Relaxed structures: P6/mmm TaB2(10-11) on P4/mmm SrNb4O6(001)

4 cells of TaB2(10-11) on 3 of SrNb4O6(001), with [1-210] along [110]; the film is strained by +3.8% and −4.5% in the plane and +0.7% along its normal. The learned potential PET-MAD placed the film on the substrate, for up to three pairs of terminations. DFT then relaxed up to 6 Å on each side of the interface, with the rest of the substrate held and the rest of the film rigid, and the same atoms of each slab alone.

The interface (48 B, 24 Nb, 36 O, 6 Sr and 24 Ta atoms), relaxed in r2SCAN+rVV10:
138
Lattice="4.162 4.162 0 -8.324 4.162 0 0 0 40.96" pbc="T T F"
O -2.11 2.064 6.657
O 2.052 2.064 6.657
O -2.11 6.226 6.657
Sr -8.304 4.167 7.008
Sr -4.142 4.167 7.008
Sr 0.02 4.167 7.008
O -4.165 2.083 8.597
Nb -2.079 2.08 8.598
O -0.003 2.083 8.597
O -6.236 4.158 8.597
O -2.074 4.158 8.597
O 2.088 4.158 8.597
Nb -6.241 6.242 8.598
O -4.165 6.245 8.597
Nb -2.079 6.242 8.598
O -2.091 2.074 10.548
O 2.071 2.074 10.548
O -2.091 6.236 10.548
Sr -8.318 4.167 10.774
Sr -4.156 4.166 10.774
Sr 0.007 4.166 10.774
O -4.162 2.081 12.488
O 0 2.081 12.488
O -6.243 4.162 12.488
O -2.081 4.162 12.488
O 2.081 4.162 12.488
O -4.162 6.243 12.488
Nb -2.081 2.081 12.666
Nb 2.081 2.081 12.666
Nb -2.081 6.243 12.666
Nb -4.162 2.081 14.613
Nb 0 2.081 14.613
Nb -6.243 4.162 14.613
Nb -2.081 4.162 14.613
Nb 2.081 4.162 14.613
Nb -4.162 6.243 14.613
O 0 0 14.704
O -4.162 4.162 14.704
O 0 4.162 14.704
O -4.177 2.09 16.701
O 0.006 2.068 16.708
O -2.087 4.176 16.699
O 2.091 4.154 16.706
Nb -2.094 2.095 16.759
O -6.24 4.157 16.798
Nb -6.212 6.209 16.803
O -4.159 6.237 16.8
Nb -2.103 6.263 16.799
O -0.009 4.171 18.742
Nb -4.149 2.102 18.844
Nb 0.005 2.086 18.831
Nb -2.103 4.152 18.84
Nb 2.074 4.152 18.829
O -4.155 8.315 18.844
O -4.183 4.184 18.901
Nb -6.251 4.176 19.046
Nb -4.189 6.251 19.056
O -0.029 2.112 20.84
O -2.017 4.154 20.807
O 2.044 4.189 20.839
O 0.008 6.187 20.811
Nb -2.061 2.061 20.866
Nb 1.998 2.163 20.986
O -6.291 4.162 21.148
O -4.165 6.284 21.154
Nb -1.987 6.15 21.442
B -0.532 0.523 23.26
B -4.672 2.549 23.278
B 1.549 2.604 23.257
B -2.559 4.664 23.278
Ta -6.491 4.376 23.48
Ta -4.387 6.478 23.478
Ta -2.291 2.279 23.733
B -4.06 4.049 23.701
Ta -0.227 4.377 23.698
B 0.073 1.99 23.767
B 2.162 4.079 23.768
B -1.989 6.141 23.889
B -4.892 4.883 25.234
B -0.698 2.777 25.341
B 1.378 4.849 25.342
B -2.824 6.978 25.261
Ta 1.68 2.471 25.648
Ta -0.398 0.388 25.661
Ta -4.606 2.507 25.66
Ta -2.518 4.598 25.664
B -6.342 4.263 25.948
B -4.271 6.333 25.949
B -2.177 2.17 26.015
B -0.095 4.25 26.003
B -2.996 2.994 27.399
B -7.153 5.072 27.378
B -0.919 5.08 27.383
B -5.074 7.149 27.378
Ta -0.59 2.671 27.75
Ta -4.764 4.76 27.724
Ta -2.685 6.847 27.73
Ta 1.488 4.75 27.754
B -0.269 0.271 28.086
B -4.431 2.352 28.086
B 1.812 2.352 28.086
B -2.35 4.433 28.086
B -1.085 1.086 29.481
B -5.247 3.167 29.481
B 0.996 3.167 29.481
B -3.166 5.248 29.481
Ta -2.836 2.838 29.829
Ta -6.998 4.919 29.829
Ta -0.755 4.919 29.829
Ta -4.917 7 29.829
B -0.441 2.523 30.177
B -4.603 4.604 30.177
B 1.64 4.604 30.177
B -2.522 6.685 30.177
B -1.256 3.337 31.564
B -5.418 5.418 31.564
B 0.825 5.418 31.564
B -3.337 7.5 31.564
Ta -0.927 0.928 31.906
Ta -5.089 3.009 31.906
Ta 1.155 3.009 31.906
Ta -3.008 5.09 31.906
B -2.72 2.722 32.257
B -6.882 4.803 32.257
B -0.639 4.803 32.257
B -4.801 6.884 32.257
B 0.653 1.431 33.876
Ta -1.1 3.184 33.902
B -3.509 3.512 33.876
B 2.734 3.512 33.876
Ta -5.262 5.265 33.902
Ta 0.981 5.265 33.902
B -1.428 5.593 33.876
Ta -3.181 7.346 33.902
B -0.863 0.865 34.301
B -5.025 2.946 34.301
B 1.218 2.946 34.301
B -2.944 5.027 34.301

The strained slab of P6/mmm TaB2(10-11) alone (48 B and 24 Ta atoms), relaxed in r2SCAN+rVV10:
72
Lattice="4.162 4.162 0 -8.324 4.162 0 0 0 25.6" pbc="T T F"
B -0.457 0.456 7.262
B -4.62 2.537 7.261
B 1.623 2.537 7.262
B -2.538 4.618 7.261
B 0.105 1.974 7.607
B -4.058 4.055 7.602
B 2.186 4.055 7.605
B -1.976 6.136 7.607
Ta -2.289 2.286 7.682
Ta -6.45 4.367 7.683
Ta -0.207 4.367 7.683
Ta -4.369 6.448 7.682
B -0.682 2.762 9.331
B -4.844 4.843 9.332
B 1.399 4.843 9.332
B -2.763 6.924 9.331
Ta -0.397 0.393 9.677
Ta -4.559 2.475 9.677
Ta 1.684 2.474 9.677
Ta -2.478 4.556 9.677
B -2.156 2.156 10.004
B -6.318 4.237 10.005
B -0.075 4.237 10.005
B -4.237 6.318 10.004
B -2.978 2.982 11.401
B -7.14 5.063 11.401
B -0.897 5.063 11.401
B -5.059 7.144 11.401
Ta -0.587 2.672 11.76
Ta -4.749 4.753 11.76
Ta 1.495 4.753 11.76
Ta -2.668 6.834 11.76
B -0.254 0.262 12.103
B -4.416 2.343 12.103
B 1.827 2.343 12.103
B -2.335 4.424 12.103
B -1.07 1.077 13.498
B -5.232 3.158 13.498
B 1.011 3.158 13.498
B -3.151 5.239 13.498
Ta -2.821 2.829 13.846
Ta -6.983 4.91 13.846
Ta -0.74 4.91 13.846
Ta -4.902 6.991 13.846
B -0.426 2.514 14.194
B -4.588 4.595 14.194
B 1.655 4.595 14.194
B -2.507 6.676 14.194
B -1.241 3.328 15.582
B -5.403 5.41 15.582
B 0.84 5.409 15.582
B -3.322 7.49 15.582
Ta -0.911 0.919 15.923
Ta -5.073 3 15.923
Ta 1.17 3 15.923
Ta -2.992 5.081 15.923
B -2.705 2.713 16.274
B -6.867 4.794 16.274
B -0.624 4.794 16.274
B -4.786 6.875 16.274
B 0.668 1.422 17.894
Ta -1.085 3.175 17.919
B -3.494 3.503 17.894
B 2.749 3.503 17.894
Ta -5.247 5.256 17.919
Ta 0.996 5.256 17.919
B -1.413 5.584 17.894
Ta -3.166 7.337 17.919
B -0.848 0.856 18.318
B -5.01 2.937 18.318
B 1.233 2.937 18.318
B -2.929 5.018 18.318

The interface (48 B, 24 Nb, 36 O, 6 Sr and 24 Ta atoms), relaxed in r2SCAN+rVV10:
138
Lattice="4.162 4.162 0 -8.324 4.162 0 0 0 43.2" pbc="T T F"
O -4.163 2.082 7.622
O -0.001 2.082 7.622
O -6.248 4.165 7.619
O -2.086 4.165 7.619
O 2.076 4.165 7.619
O -4.163 6.244 7.622
Nb -2.077 2.088 7.749
Nb 2.085 2.088 7.749
Nb -2.077 6.25 7.749
Nb -4.163 2.081 9.657
Nb -0.001 2.081 9.657
Nb -6.241 4.154 9.657
Nb -2.079 4.154 9.657
Nb 2.083 4.154 9.657
Nb -4.163 6.243 9.657
O 0.001 0.001 9.828
O -4.161 4.163 9.828
O 0.001 4.163 9.828
O -4.162 2.081 11.854
Nb -2.081 2.081 11.854
O 0 2.081 11.854
Nb 2.081 2.081 11.854
O -6.243 4.162 11.854
O -2.081 4.162 11.854
O 2.081 4.162 11.854
O -4.162 6.243 11.854
Nb -2.081 6.243 11.854
O 0 0 13.891
O -4.162 4.162 13.891
O 0 4.162 13.891
Nb -4.162 2.081 13.982
Nb 0 2.081 13.982
Nb -6.243 4.162 13.982
Nb -2.081 4.162 13.982
Nb 2.081 4.162 13.982
Nb -4.162 6.243 13.982
Nb -2.081 2.081 15.928
Nb 2.081 2.081 15.928
Nb -2.081 6.243 15.928
O -4.162 2.081 16.107
O 0 2.081 16.107
O -6.243 4.162 16.107
O -2.081 4.162 16.107
O 2.081 4.162 16.107
O -4.162 6.243 16.107
Sr -4.109 4.114 17.907
Sr 0.029 4.085 17.934
Sr -4.135 8.226 17.943
O -2.144 2.151 17.974
O -6.204 6.167 18.041
O -2.139 6.396 18.042
O -2.006 4.165 19.722
O 0.016 1.98 19.846
O 2.095 4.156 19.771
Nb -2.004 1.957 19.91
Nb -6.233 6.144 20.017
O -4.165 6.136 20.001
Nb -2.023 6.151 19.987
O 0.001 6.186 19.952
O -6.224 4.114 20.207
O -2.052 2.372 21.723
Sr -3.934 4.025 21.726
O 2.002 2.503 21.812
Sr -0.069 4.042 21.802
O -2.171 5.907 21.886
Sr -4.068 7.851 22.02
B -2.576 1.789 24.562
B -6.733 3.897 24.576
B -0.479 3.855 24.611
B -4.657 5.954 24.564
Ta -0.236 1.536 25.023
B -2.01 3.303 24.953
Ta -4.39 3.605 25.031
Ta 1.854 3.611 25.006
B -6.167 5.398 25.019
B 0.076 5.386 24.955
Ta -2.314 5.707 24.95
B -4.08 7.463 24.998
B -2.785 4.097 26.642
B -0.716 6.17 26.65
B 1.381 2.007 26.658
B 3.452 4.092 26.652
Ta -2.522 1.732 26.993
Ta -6.677 3.803 26.977
Ta -0.424 3.806 26.991
Ta -4.576 5.889 26.98
B -0.106 1.407 27.323
B -4.269 3.491 27.319
B 1.979 3.491 27.325
B -2.185 5.571 27.313
B -0.931 2.239 28.715
B -5.094 4.32 28.715
B 1.151 4.319 28.717
B -3.01 6.399 28.716
Ta 1.466 1.922 29.077
Ta -2.703 4.005 29.079
Ta 3.549 3.999 29.079
Ta -0.619 6.086 29.082
B -2.367 1.598 29.42
B -6.529 3.679 29.42
B -0.286 3.679 29.42
B -4.448 5.76 29.42
B -3.183 2.413 30.815
B -7.345 4.494 30.815
B -1.102 4.494 30.815
B -5.264 6.575 30.815
Ta -0.772 2.084 31.163
Ta -4.934 4.165 31.163
Ta 1.309 4.165 31.163
Ta -2.853 6.246 31.163
B 1.623 1.768 31.511
B -2.539 3.849 31.511
B 3.704 3.849 31.511
B -0.458 5.93 31.511
B 0.808 2.583 32.898
B -3.354 4.664 32.898
B 2.889 4.664 32.898
B -1.273 6.745 32.898
Ta -3.024 2.255 33.24
Ta -7.186 4.336 33.24
Ta -0.943 4.336 33.24
Ta -5.105 6.417 33.24
B -0.656 1.967 33.591
B -4.818 4.048 33.591
B 1.425 4.048 33.591
B -2.737 6.129 33.591
Ta 0.964 2.429 35.236
B -1.445 2.757 35.21
Ta -3.198 4.511 35.236
Ta 3.045 4.51 35.236
B -5.607 4.838 35.21
B 0.636 4.838 35.21
Ta -1.117 6.591 35.236
B -3.526 6.919 35.21
B -2.961 2.191 35.635
B -7.123 4.272 35.635
B -0.88 4.272 35.635
B -5.042 6.353 35.635
